Relaxed surfaces of HfGaGe (Cmcm)

Miller indices refer to the conventional cell with roughly a = 3.8 Å, b = 14.8 Å, c = 3.8 Å. A slab's termination, or an adsorbate's site, needn't be the most stable one. Unless it was free, the lattice is the bulk crystal's, which may come from another functional.

A (131) slab (8 Ga, 8 Ge and 8 Hf atoms), relaxed in RPBE:
24
Lattice="5.4587 0 0 1.3394 8.5026 0 0 0 22.3928" pbc="T T F"
Ge 3.523 6.488 7.297
Ge 2.172 4.191 7.397
Ga 0.865 0.742 7.61
Ga 3.695 1.016 7.645
Hf 4.86 3.784 7.707
Hf 6.226 6.689 7.85
Hf 2.05 2.32 9.755
Ga 4.697 8.074 9.925
Ge 6.14 5.038 10.01
Hf 3.375 5.461 10.029
Ga 1.985 8.155 10.049
Ge 4.786 2.579 10.099
Ge 3.487 3.913 12.294
Ga 2.168 6.839 12.344
Hf 4.897 1.031 12.364
Ge 2.132 1.454 12.383
Ga 4.915 6.92 12.468
Hf 0.763 4.172 12.638
Hf 3.386 8.305 14.543
Hf 3.413 2.708 14.685
Ga 4.577 5.476 14.748
Ga 1.949 5.75 14.783
Ge 0.641 2.301 14.996
Ge 4.749 0.004 15.096

A (131) slab with O added as an adsorbate (16 Ga, 16 Ge, 16 Hf and 1 O atoms), relaxed in RPBE with the first 24 atoms held:
49
Lattice="-4.1193 8.5026 0 -6.7982 -8.5026 0 0 0 22.3928" pbc="T T F"
Ge -8.733 -2.014 6.047
Ge -3.275 -2.014 6.047
Ge -4.626 -4.312 6.147
Ge -3.286 4.191 6.147
Ga -10.053 0.742 6.36
Ga -4.594 0.742 6.36
Ga -7.222 1.016 6.395
Ga -1.764 1.016 6.395
Hf -7.397 -4.718 6.457
Hf -6.058 3.784 6.457
Hf -6.031 -1.813 6.6
Hf -4.692 6.689 6.6
Hf -8.867 2.32 8.505
Hf -3.409 2.32 8.505
Ga -7.56 -0.428 8.675
Ga -2.101 -0.428 8.675
Ge -7.471 -5.924 8.849
Ge -6.117 -3.465 8.76
Hf -8.882 -3.042 8.779
Hf -3.423 -3.042 8.779
Ga -10.272 -0.347 8.799
Ga -4.813 -0.347 8.799
Ge -6.132 2.579 8.849
Ge -4.777 5.038 8.76
Ga -7.493 -1.597 11.045
Ge -2 3.877 11.045
Ga -2.015 -1.643 11.126
Hf -6.067 1.011 11.085
Hf -0.611 1.037 11.116
Ge -7.462 3.904 11.052
Ga -4.755 -1.651 11.168
Ge -8.819 1.488 11.165
Ge -3.359 1.524 11.238
Ga -3.439 6.789 11.191
Hf -6.092 -4.323 11.352
Hf -4.74 4.119 11.365
Hf -8.798 -0.198 13.264
Hf -3.372 -0.122 13.403
Ga -4.595 -3.182 13.536
Ga -7.245 -2.593 13.477
Hf -7.235 2.708 13.461
Ge -0.545 -0.315 13.646
Hf -2.085 2.788 13.578
Ge -6.037 -6.181 13.683
Ga -6.195 5.732 13.715
Ga -3.19 5.716 13.738
Ge -6.145 0.048 13.893
Ge -4.749 3.758 14.325
O -2.865 1.35 14.634

A (131) slab with O added as an adsorbate (16 Ga, 16 Ge, 16 Hf and 1 O atoms), relaxed in RPBE with the first 24 atoms held:
49
Lattice="-4.1193 8.5026 0 -6.7982 -8.5026 0 0 0 22.3928" pbc="T T F"
Ge -8.733 -2.014 6.047
Ge -3.275 -2.014 6.047
Ge -4.626 -4.312 6.147
Ge -3.286 4.191 6.147
Ga -10.053 0.742 6.36
Ga -4.594 0.742 6.36
Ga -7.222 1.016 6.395
Ga -1.764 1.016 6.395
Hf -7.397 -4.718 6.457
Hf -6.058 3.784 6.457
Hf -6.031 -1.813 6.6
Hf -4.692 6.689 6.6
Hf -8.867 2.32 8.505
Hf -3.409 2.32 8.505
Ga -7.56 -0.428 8.675
Ga -2.101 -0.428 8.675
Ge -7.471 -5.924 8.849
Ge -6.117 -3.465 8.76
Hf -8.882 -3.042 8.779
Hf -3.423 -3.042 8.779
Ga -10.272 -0.347 8.799
Ga -4.813 -0.347 8.799
Ge -6.132 2.579 8.849
Ge -4.777 5.038 8.76
Ga -4.578 -1.632 11.042
Ge -1.97 3.903 11.021
Hf -6.044 1.001 11.1
Hf -0.547 1.012 11.124
Ge -3.327 1.437 11.106
Ge -7.422 4.007 11.149
Ga -3.313 6.816 11.115
Ga -7.364 -1.599 11.156
Ga -1.89 -1.625 11.203
Ge -8.779 1.505 11.166
Hf -4.691 4.149 11.345
Hf -6.041 -4.299 11.394
Hf -8.824 -0.22 13.267
Hf -3.363 -0.148 13.278
Hf -1.949 2.723 13.417
Ga -7.766 -3.033 13.496
Ga -5.136 -2.367 13.505
Ge -4.695 2.305 13.611
Hf -7.404 2.886 13.619
Ga -3.565 5.707 13.566
Ge -6.043 -6.194 13.662
Ga -2.215 -2.646 13.877
Ge -0.642 0.091 13.895
Ge -6.149 0.171 13.901
O -7.093 4.348 14.814

A (131) slab (16 Ga, 16 Ge and 16 Hf atoms), relaxed in RPBE with the first 24 atoms held:
48
Lattice="-4.1193 8.5026 0 -6.7982 -8.5026 0 0 0 22.3928" pbc="T T F"
Ge -8.733 -2.014 6.047
Ge -3.275 -2.014 6.047
Ge -4.626 -4.312 6.147
Ge -3.286 4.191 6.147
Ga -10.053 0.742 6.36
Ga -4.594 0.742 6.36
Ga -7.222 1.016 6.395
Ga -1.764 1.016 6.395
Hf -7.397 -4.718 6.457
Hf -6.058 3.784 6.457
Hf -6.031 -1.813 6.6
Hf -4.692 6.689 6.6
Hf -8.867 2.32 8.505
Hf -3.409 2.32 8.505
Ga -7.56 -0.428 8.675
Ga -2.101 -0.428 8.675
Ge -7.471 -5.924 8.849
Ge -6.117 -3.465 8.76
Hf -8.882 -3.042 8.779
Hf -3.423 -3.042 8.779
Ga -10.272 -0.347 8.799
Ga -4.813 -0.347 8.799
Ge -6.132 2.579 8.849
Ge -4.777 5.038 8.76
Ge -7.423 3.904 11.033
Ge -1.965 3.903 11.033
Ga -10.074 -1.661 11.094
Ga -4.616 -1.659 11.094
Hf -6.012 1.03 11.111
Hf -0.553 1.029 11.11
Ge -8.776 1.447 11.131
Ge -3.318 1.447 11.131
Ga -7.325 -1.583 11.196
Ga -1.867 -1.582 11.197
Hf -6.027 -4.334 11.394
Hf -4.688 4.169 11.392
Hf -8.84 -0.209 13.285
Hf -3.382 -0.208 13.286
Hf -7.465 2.699 13.425
Hf -2.007 2.697 13.424
Ga -7.644 -3.013 13.483
Ga -4.816 -2.77 13.522
Ga -6.305 5.49 13.484
Ga -3.476 5.729 13.524
Ge -6.116 -6.221 13.724
Ge -4.778 2.284 13.728
Ge -6.142 -0.014 13.844
Ge -0.683 -0.014 13.844
